Relaxed surfaces of MgSnCu2 (P63/mmc)

Miller indices refer to the conventional cell with roughly a = 4.5 Å, c = 7.6 Å. A slab's termination, or an adsorbate's site, needn't be the most stable one. Unless it was free, the lattice is the bulk crystal's, which may come from another functional.

A (11-20) slab (20 Cu, 10 Mg and 10 Sn atoms), relaxed in r2SCAN:
40
Lattice="7.682 0 0 0 7.6471 0 0 0 23.1904" pbc="T T F"
Mg 0 0 6.931
Mg 0 3.824 6.931
Sn 2.558 1.912 7.037
Sn 5.124 5.735 7.037
Cu 5.056 0.686 7.265
Cu 5.056 3.138 7.265
Cu 2.626 4.509 7.265
Cu 2.626 6.961 7.265
Cu 1.272 0.699 9.344
Sn 6.443 1.912 9.306
Cu 1.272 3.125 9.344
Cu 6.41 4.522 9.344
Sn 1.239 5.735 9.306
Cu 6.41 6.948 9.344
Mg 3.841 0 9.412
Mg 3.841 3.824 9.412
Mg 0 0 11.595
Cu 5.137 0.705 11.595
Sn 2.54 1.912 11.595
Cu 5.137 3.119 11.595
Mg 0 3.824 11.595
Cu 2.545 4.528 11.595
Sn 5.142 5.735 11.595
Cu 2.545 6.942 11.595
Mg 3.841 0 13.779
Cu 1.272 0.699 13.846
Cu 1.272 3.125 13.846
Mg 3.841 3.824 13.779
Cu 6.41 4.522 13.846
Cu 6.41 6.948 13.846
Sn 6.443 1.912 13.885
Sn 1.239 5.735 13.885
Cu 5.056 0.686 15.925
Cu 5.056 3.138 15.925
Cu 2.626 4.509 15.925
Cu 2.626 6.961 15.925
Sn 2.558 1.912 16.153
Sn 5.124 5.735 16.153
Mg 0 0 16.26
Mg 0 3.824 16.26

A (10-12) slab (32 Cu, 16 Mg and 16 Sn atoms), relaxed in r2SCAN with the first 28 atoms held:
64
Lattice="4.4352 0 0 0 21.6787 0 0 0 25.2434" pbc="T T F"
Sn 2.218 5.836 10.815
Sn 2.218 16.676 10.815
Cu 0 4.072 10.857
Cu 0 14.911 10.857
Mg 2.218 2.673 11.267
Mg 0 8.093 11.267
Mg 2.218 13.512 11.267
Mg 0 18.932 11.267
Cu 0 1.274 11.676
Sn 2.218 10.349 11.718
Cu 0 12.113 11.676
Sn 2.218 21.188 11.718
Cu 0 5.786 12.58
Cu 0 16.626 12.58
Cu 2.218 7.677 12.664
Cu 2.218 18.516 12.664
Sn 0 3.114 13.525
Sn 0 13.954 13.525
Cu 2.218 1.35 13.567
Cu 2.218 12.189 13.567
Mg 2.218 5.37 13.977
Mg 0 10.79 13.977
Mg 2.218 16.21 13.977
Mg 0 21.629 13.977
Sn 0 7.627 14.428
Cu 2.218 9.391 14.386
Sn 0 18.466 14.428
Cu 2.218 20.231 14.386
Mg 2.218 20.58 7.171
Cu 0 0.122 7.641
Cu 2.218 1.368 8.016
Mg 0 15.998 8.049
Mg 0 5.26 8.089
Sn 0 8.348 8.134
Sn 0 19.049 8.168
Cu 2.218 17.459 8.294
Cu 2.218 6.653 8.358
Mg 2.218 11.089 8.58
Cu 2.218 3.989 8.897
Cu 2.218 14.818 8.932
Sn 0 2.311 8.984
Sn 0 13.092 8.966
Cu 2.218 8.66 9.751
Cu 2.218 19.395 9.835
Cu 0 10.369 9.89
Cu 0 21.166 10.008
Cu 2.218 3.136 15.235
Cu 0 4.908 15.409
Cu 2.218 13.933 15.354
Cu 0 15.642 15.492
Sn 2.218 0.313 16.26
Cu 0 9.484 16.311
Sn 2.218 11.21 16.278
Cu 0 20.313 16.346
Mg 0 13.213 16.664
Cu 0 6.843 16.949
Cu 0 17.65 16.885
Sn 2.218 5.254 17.075
Sn 2.218 15.954 17.109
Cu 0 1.255 17.228
Mg 2.218 8.304 17.194
Mg 2.218 19.042 17.154
Cu 2.218 2.501 17.602
Mg 0 3.723 18.073

A (10-11) slab (32 Cu, 16 Mg and 16 Sn atoms), relaxed in r2SCAN:
64
Lattice="8.8704 0 0 2.2176 8.5576 0 0 0 28.0495" pbc="T T F"
Mg 8.874 2.79 7.102
Sn 2.198 0.956 7.431
Sn 6.676 0.967 7.426
Mg 8.873 6.627 8.325
Cu 2.227 8.028 8.341
Mg 4.451 6.628 8.382
Cu 4.433 2.032 8.496
Cu 6.662 8.152 8.502
Cu 6.684 3.35 8.722
Cu 2.198 3.351 8.698
Cu 8.86 1.596 9.436
Cu 2.217 5.718 9.538
Cu 6.674 5.717 9.493
Sn 4.426 4.033 10.124
Sn 8.894 4.071 10.093
Mg 6.412 1.337 10.369
Mg 2.439 1.366 10.382
Sn 2.225 7.902 11.022
Sn 6.644 7.787 11.113
Cu 4.419 6.239 11.538
Cu 8.889 6.274 11.503
Cu 8.842 1.842 11.936
Mg 6.679 4.885 12.08
Cu 4.433 1.693 12.151
Mg 2.199 4.98 12.178
Cu 4.465 8.436 12.624
Cu 8.844 8.454 12.619
Cu 4.439 3.92 13.114
Cu 8.872 3.896 13.234
Sn 2.209 2.288 13.677
Sn 6.652 2.271 13.7
Mg 8.873 0.059 13.951
Mg 6.65 8.436 14.099
Sn 8.872 6.224 14.349
Sn 4.444 6.207 14.373
Cu 6.652 4.6 14.816
Cu 2.214 4.575 14.936
Cu 6.68 0.041 15.431
Cu 2.188 0.059 15.426
Mg 4.454 3.515 15.871
Cu 2.22 6.802 15.898
Mg 8.844 3.61 15.97
Cu 6.681 6.653 16.113
Cu 6.634 2.221 16.546
Cu 2.234 2.256 16.511
Sn 8.879 0.708 16.937
Sn 4.427 0.593 17.028
Mg 4.214 7.129 17.667
Mg 9.111 7.158 17.681
Sn 2.227 4.462 17.925
Sn 6.629 4.424 17.956
Cu 4.436 2.777 18.511
Cu 8.85 2.778 18.557
Cu 6.663 6.899 18.613
Cu 8.84 5.146 19.327
Cu 4.455 5.144 19.351
Cu 8.861 0.343 19.548
Cu 2.22 6.464 19.554
Cu 4.425 0.467 19.709
Mg 2.202 1.867 19.667
Mg 6.65 1.868 19.724
Sn 4.455 7.539 20.618
Sn 8.848 7.528 20.623
Mg 6.649 5.706 20.947

A (10-10) slab (24 Cu, 12 Mg and 12 Sn atoms), relaxed in r2SCAN:
48
Lattice="7.6471 0 0 0 8.8704 0 0 0 25.843" pbc="T T F"
Mg 4.021 0.013 7.174
Mg 7.45 0.013 7.174
Sn 1.912 2.093 8.26
Sn 1.912 6.789 8.262
Cu 4.523 2.235 8.517
Cu 6.948 2.235 8.517
Cu 4.515 6.68 8.558
Cu 6.956 6.68 8.558
Cu 0.675 4.447 9.101
Cu 3.148 4.447 9.101
Sn 5.735 4.457 9.568
Sn 5.735 0.024 9.736
Cu 0.704 8.864 9.843
Cu 3.12 8.864 9.843
Mg 0.209 2.356 10.918
Mg 3.615 2.356 10.918
Mg 0.207 6.521 10.961
Mg 3.616 6.521 10.961
Cu 4.496 0.007 12.193
Cu 6.975 0.007 12.193
Cu 4.538 4.426 12.299
Cu 6.933 4.426 12.299
Sn 1.912 4.462 12.42
Sn 1.912 8.848 12.417
Sn 5.735 2.191 13.423
Sn 5.735 6.675 13.426
Cu 0.714 2.227 13.544
Cu 3.11 2.227 13.544
Cu 0.672 6.646 13.65
Cu 3.152 6.646 13.65
Mg 4.031 0.132 14.882
Mg 7.44 0.132 14.882
Mg 4.032 4.297 14.925
Mg 7.438 4.297 14.925
Cu 4.528 6.659 16
Cu 6.943 6.659 16
Sn 1.912 6.629 16.107
Sn 1.912 2.196 16.275
Cu 4.499 2.206 16.742
Cu 6.972 2.206 16.742
Cu 0.699 4.418 17.326
Cu 3.124 4.418 17.326
Cu 0.692 8.843 17.285
Cu 3.132 8.843 17.285
Sn 5.735 4.56 17.583
Sn 5.735 8.734 17.581
Mg 0.197 6.639 18.669
Mg 3.627 6.639 18.669

A (10-13) slab (40 Cu, 20 Mg and 20 Sn atoms), relaxed in r2SCAN with the first 26 atoms held:
80
Lattice="8.8704 0 0 2.2176 13.8296 0 0 0 24.9395" pbc="T T F"
Sn 4.435 7.419 10.523
Sn 8.87 7.419 10.523
Cu 2.218 12.062 10.572
Cu 6.653 12.062 10.572
Mg 2.218 9.543 11.408
Mg 6.653 9.543 11.408
Cu 2.218 7.024 12.243
Cu 6.653 7.024 12.243
Cu 4.435 2.48 12.342
Cu 8.87 2.48 12.342
Sn 4.435 11.667 12.293
Sn 8.87 11.667 12.293
Mg 2.218 1.028 12.47
Mg 6.653 1.028 12.47
Sn 2.218 4.219 12.647
Sn 6.653 4.219 12.647
Cu 2.218 13.406 12.597
Cu 6.653 13.406 12.597
Cu 4.435 8.862 12.696
Cu 8.87 8.862 12.696
Mg 4.435 6.343 13.532
Mg 8.87 6.343 13.532
Cu 4.435 3.824 14.367
Cu 8.87 3.824 14.367
Sn 2.218 8.467 14.417
Sn 6.653 8.467 14.417
Mg 8.45 2.164 7.506
Mg 8.996 11.977 7.585
Mg 2.225 7.317 7.722
Mg 6.701 7.379 7.73
Sn 6.63 4.368 7.931
Sn 2.137 4.172 7.981
Cu 4.448 8.687 8.213
Cu 2.18 13.383 8.155
Cu 4.466 6.035 8.288
Cu 8.925 8.79 8.257
Cu 6.876 13.076 8.301
Cu 8.889 6.031 8.352
Sn 2.341 10.426 8.374
Sn 6.618 10.4 8.358
Cu 1.96 1.397 8.505
Cu 6.653 0.575 8.834
Mg 4.449 12.581 8.932
Cu 8.883 10.43 10.043
Sn 4.325 1.047 10.095
Mg 4.444 4.171 10.131
Cu 4.444 10.218 10.142
Mg 8.832 4.203 10.236
Cu 2.205 5.677 10.172
Cu 6.652 5.697 10.214
Sn 8.865 0.96 10.292
Cu 6.638 2.688 10.317
Cu 2.21 2.805 10.481
Cu 4.443 13.081 14.459
Sn 4.44 1.097 14.648
Cu 8.885 13.197 14.622
Cu 8.871 10.189 14.726
Mg 6.691 11.683 14.704
Sn 8.981 1.01 14.845
Cu 2.209 5.668 14.797
Cu 4.447 10.209 14.767
Mg 2.209 11.715 14.809
Cu 6.641 5.456 14.896
Mg 2.204 3.304 16.008
Cu 6.653 1.481 16.105
Cu 2.475 0.659 16.435
Cu 8.647 2.81 16.639
Sn 4.312 5.46 16.565
Sn 8.906 5.486 16.582
Cu 6.634 9.855 16.588
Cu 6.598 7.096 16.683
Cu 2.205 7.199 16.726
Cu 2.187 9.851 16.652
Cu 4.473 2.503 16.784
Sn 8.893 11.518 17.009
Sn 4.516 11.714 16.959
Mg 8.822 8.507 17.209
Mg 4.428 8.569 17.218
Mg 6.527 3.909 17.354
Mg 7.073 13.722 17.433

A (20-23) slab (28 Cu, 14 Mg and 14 Sn atoms), relaxed in r2SCAN with the first 17 atoms held:
56
Lattice="4.4352 0 0 2.2176 19.1493 0 0 0 25.3128" pbc="T T F"
Mg 2.218 14.527 11.123
Cu 4.435 13.2 11.726
Cu 4.435 0.528 11.797
Sn 2.218 6.864 11.762
Mg 4.435 9.161 11.889
Sn 2.218 11.459 12.017
Cu 4.435 17.795 11.982
Cu 4.435 5.123 12.053
Mg 2.218 3.796 12.656
Cu 4.435 2.47 13.26
Cu 2.218 8.947 13.331
Sn 4.435 15.283 13.296
Mg 2.218 17.58 13.423
Cu 4.435 7.064 13.515
Sn 2.218 0.729 13.551
Cu 2.218 13.542 13.587
Mg 4.435 12.215 14.19
Sn 2.222 0.482 7.261
Mg 4.442 16.601 7.647
Cu 2.224 18.036 7.755
Cu 2.226 15.454 8.64
Cu 4.436 1.091 8.795
Sn 4.437 8.956 8.772
Mg 2.22 11.779 8.809
Cu 2.222 2.66 8.863
Sn 4.439 13.791 8.874
Mg 4.439 5.873 9.025
Cu 2.221 7.322 9.221
Cu 2.223 4.836 10.084
Cu 4.438 11.224 10.199
Mg 2.218 0.569 10.262
Cu 2.218 9.515 10.299
Sn 2.217 17.517 10.3
Sn 4.44 3.1 10.407
Cu 4.436 15.819 10.551
Cu 2.218 10.859 14.807
Sn 4.429 4.497 14.902
Mg 2.218 6.907 14.941
Cu 4.434 17.269 14.925
Sn 4.435 9.243 15.002
Cu 2.217 15.542 14.995
Cu 2.207 2.748 15.24
Cu 2.21 0.242 16.144
Cu 4.435 6.795 16.216
Mg 4.427 1.743 16.301
Sn 2.214 12.92 16.364
Sn 2.213 17.864 16.525
Cu 2.214 4.828 16.569
Cu 4.431 11.271 16.746
Cu 4.431 13.961 17.223
Cu 2.213 15.251 17.443
Cu 4.433 8.774 17.626
Mg 2.215 10.204 17.78
Mg 4.431 16.506 17.785
Sn 2.216 7.111 18.022
Mg 4.432 5.071 18.103

A (11-21) slab (40 Cu, 20 Mg and 20 Sn atoms), relaxed in r2SCAN with the first 30 atoms held:
80
Lattice="8.8402 0 0 2.1647 13.838 0 0 0 24.9693" pbc="T T F"
Cu 7.218 2.06 10.549
Cu 3.88 8.979 10.549
Sn 7.156 4.874 10.887
Sn 3.818 11.793 10.887
Cu 9.32 3.074 11.226
Cu 5.982 9.993 11.226
Mg 2.195 1.059 11.42
Mg 7.697 7.978 11.42
Cu 9.413 5.962 11.614
Cu 6.075 12.881 11.614
Sn 2.736 4.163 11.952
Sn 8.239 11.082 11.952
Cu 6.012 0.057 12.291
Cu 2.675 6.976 12.291
Mg 5.502 2.654 12.485
Mg 2.165 9.573 12.485
Cu 4.992 5.251 12.679
Cu 10.495 12.17 12.679
Sn 8.269 1.146 13.017
Sn 4.931 8.065 13.017
Cu 7.095 6.266 13.356
Cu 3.757 13.185 13.356
Mg 8.81 4.25 13.55
Mg 5.472 11.169 13.55
Cu 1.685 2.234 13.744
Cu 7.187 9.153 13.744
Sn 3.849 0.435 14.082
Sn 9.351 7.354 14.082
Cu 3.787 3.249 14.42
Cu 9.29 10.168 14.42
Mg 3.346 1.761 7.338
Sn 3.852 4.71 7.628
Sn 9.238 11.562 7.71
Cu 7.448 0.32 7.817
Mg 6.305 2.735 7.825
Cu 7.309 13.696 7.812
Mg 3.247 10.092 8.098
Mg 9.032 4.484 8.412
Cu 6.284 5.427 8.428
Cu 3.65 7.311 8.36
Sn 5.99 8.471 8.567
Cu 2.706 12.644 8.577
Mg 6.304 11.408 8.672
Sn 0.581 1.543 8.791
Cu 4.935 13.593 9.017
Cu 8.088 6.877 9.141
Cu 2.509 3.119 9.51
Cu 8.196 9.682 9.451
Cu 2.304 5.581 9.669
Sn 1.507 8.031 9.793
Sn 4.825 1.087 10.041
Cu 4.891 3.759 10.062
Cu 10.359 10.735 10.174
Mg 9.631 13.268 10.238
Mg 4.744 6.458 10.43
Mg 2.923 5.77 14.539
Mg 9.042 12.797 14.731
Cu 6.148 1.493 14.795
Cu 2.776 8.469 14.907
Sn 2.842 11.141 14.928
Sn 6.16 4.197 15.176
Cu 5.363 6.647 15.301
Cu 8.311 2.546 15.518
Cu 5.158 9.109 15.459
Cu 8.419 5.351 15.829
Cu 4.897 12.473 15.953
Sn 7.087 10.685 16.179
Mg 1.364 0.82 16.298
Sn 1.677 3.757 16.402
Cu 7.126 13.421 16.392
Cu 1.383 6.8 16.541
Cu 4.017 4.917 16.61
Mg 7.475 7.744 16.557
Mg 4.42 2.136 16.871
Mg 10.202 9.493 17.145
Cu 9.059 11.908 17.153
Cu 2.523 12.37 17.158
Sn 7.27 0.666 17.259
Sn 3.815 7.518 17.341
Mg 4.321 10.467 17.632

A (20-21) slab (48 Cu, 24 Mg and 24 Sn atoms), relaxed in r2SCAN with the first 38 atoms held:
96
Lattice="8.8704 0 0 2.2176 15.7692 0 0 0 25.496" pbc="T T F"
Sn 2.218 8.959 10.73
Sn 6.653 8.959 10.73
Mg 4.435 14.834 10.885
Mg 8.87 14.834 10.885
Sn 4.435 4.939 11.041
Sn 8.87 4.939 11.041
Cu 2.218 11.489 11.365
Cu 6.653 11.489 11.365
Cu 4.435 7.469 11.676
Cu 8.87 7.469 11.676
Mg 2.218 2.773 11.817
Mg 6.653 2.773 11.817
Cu 2.218 13.846 11.957
Cu 6.653 13.846 11.957
Cu 4.435 9.826 12.268
Cu 8.87 9.826 12.268
Sn 4.435 0.607 12.593
Sn 8.87 0.607 12.593
Mg 2.218 6.481 12.748
Mg 6.653 6.481 12.748
Sn 4.435 12.356 12.903
Sn 8.87 12.356 12.903
Cu 4.435 3.137 13.228
Cu 8.87 3.137 13.228
Cu 4.435 14.886 13.539
Cu 8.87 14.886 13.539
Mg 2.218 10.19 13.679
Mg 6.653 10.19 13.679
Cu 4.435 5.494 13.82
Cu 8.87 5.494 13.82
Cu 2.218 1.473 14.131
Cu 6.653 1.473 14.131
Sn 4.435 8.024 14.455
Sn 8.87 8.024 14.455
Mg 2.218 13.898 14.611
Mg 6.653 13.898 14.611
Sn 2.218 4.003 14.766
Sn 6.653 4.003 14.766
Sn 2.196 5.934 7.308
Sn 6.672 5.922 7.306
Mg 8.87 0.23 7.368
Mg 4.434 10.114 7.785
Mg 8.87 10.118 7.795
Mg 8.871 3.91 7.865
Mg 4.433 4.047 7.947
Cu 2.214 8.491 8.114
Cu 6.656 8.475 8.116
Cu 4.441 14.755 8.429
Cu 8.86 14.754 8.428
Sn 2.218 1.566 8.754
Sn 6.654 1.566 8.751
Mg 4.434 7.224 8.79
Mg 8.871 7.216 8.817
Cu 2.217 10.81 8.938
Cu 6.652 10.789 8.929
Sn 2.217 13.346 8.941
Sn 6.649 13.295 8.993
Cu 2.195 4.08 9.492
Cu 6.672 4.078 9.488
Cu 4.435 0.046 9.645
Cu 8.873 0.037 10.028
Cu 4.431 11.919 10.01
Cu 8.873 11.919 10.022
Cu 2.224 6.449 10.096
Cu 6.645 6.445 10.097
Cu 4.439 2.442 10.202
Cu 8.868 2.453 10.213
Cu 4.431 10.52 15.294
Cu 8.872 10.51 15.283
Cu 2.225 6.517 15.399
Cu 6.646 6.513 15.4
Cu 4.44 1.044 15.486
Cu 8.868 1.044 15.474
Cu 8.868 12.925 15.468
Cu 4.435 12.917 15.851
Cu 2.198 8.885 16.008
Cu 6.675 8.883 16.004
Sn 4.439 15.437 16.503
Cu 2.219 2.174 16.567
Cu 6.654 2.152 16.558
Sn 8.871 15.386 16.555
Mg 4.436 5.739 16.706
Mg 8.87 5.746 16.679
Sn 2.216 11.397 16.745
Sn 6.653 11.396 16.742
Cu 2.229 13.978 17.068
Cu 6.647 13.977 17.067
Cu 2.214 4.487 17.38
Cu 6.656 4.471 17.382
Mg 4.438 8.915 17.549
Mg 8.87 9.052 17.631
Mg 4.437 2.849 17.71
Mg 8.871 2.845 17.701
Mg 8.871 12.732 18.128
Sn 2.198 7.04 18.19
Sn 6.674 7.028 18.188

A (21-30) slab (32 Cu, 16 Mg and 16 Sn atoms), relaxed in r2SCAN with the first 27 atoms held:
64
Lattice="7.6471 0 0 0 11.7345 0 0 0 25.4502" pbc="T T F"
Cu 0.697 3.353 10.547
Cu 3.127 3.353 10.547
Sn 5.735 3.353 10.547
Mg 0 0.838 11.031
Mg 3.824 0.838 11.031
Sn 1.912 10.058 11.515
Cu 4.52 10.058 11.515
Cu 6.951 10.058 11.515
Cu 0.697 7.544 11.999
Cu 3.127 7.544 11.999
Sn 5.735 7.544 11.999
Mg 0 5.029 12.483
Mg 3.824 5.029 12.483
Sn 1.912 2.515 12.967
Cu 4.52 2.515 12.967
Cu 6.951 2.515 12.967
Cu 0.697 0 13.451
Cu 3.127 0 13.451
Sn 5.735 0 13.451
Mg 0 9.22 13.935
Mg 3.824 9.22 13.935
Sn 1.912 6.705 14.419
Cu 4.52 6.705 14.419
Cu 6.951 6.705 14.419
Cu 0.697 4.191 14.903
Cu 3.127 4.191 14.903
Sn 5.735 4.191 14.903
Sn 1.912 9.157 7.181
Cu 4.503 9.033 7.368
Cu 6.968 9.033 7.368
Sn 5.735 6.607 7.588
Cu 0.686 6.772 7.812
Cu 3.138 6.772 7.812
Mg 3.839 4.163 7.918
Mg 7.632 4.163 7.918
Sn 1.912 1.735 8.497
Cu 4.509 1.682 8.716
Cu 6.962 1.682 8.716
Sn 5.735 10.966 8.851
Cu 0.687 10.983 8.951
Cu 3.136 10.983 8.951
Mg 0.059 8.432 9.644
Mg 3.765 8.432 9.644
Sn 1.912 5.772 10.028
Cu 4.522 5.867 10.073
Cu 6.948 5.867 10.073
Mg 3.828 1.675 15.358
Mg 7.643 1.675 15.358
Sn 1.912 10.922 15.816
Cu 4.526 10.883 15.854
Cu 6.945 10.883 15.854
Cu 0.701 8.375 16.328
Cu 3.123 8.375 16.328
Sn 5.735 8.375 16.526
Mg 3.857 5.855 17.059
Mg 7.613 5.855 17.059
Cu 4.522 3.26 17.243
Cu 6.949 3.26 17.243
Sn 1.912 3.412 17.406
Cu 0.694 0.943 17.695
Cu 3.13 0.943 17.695
Sn 5.735 0.798 17.871
Mg 0.255 10.139 18.307
Mg 3.569 10.139 18.307
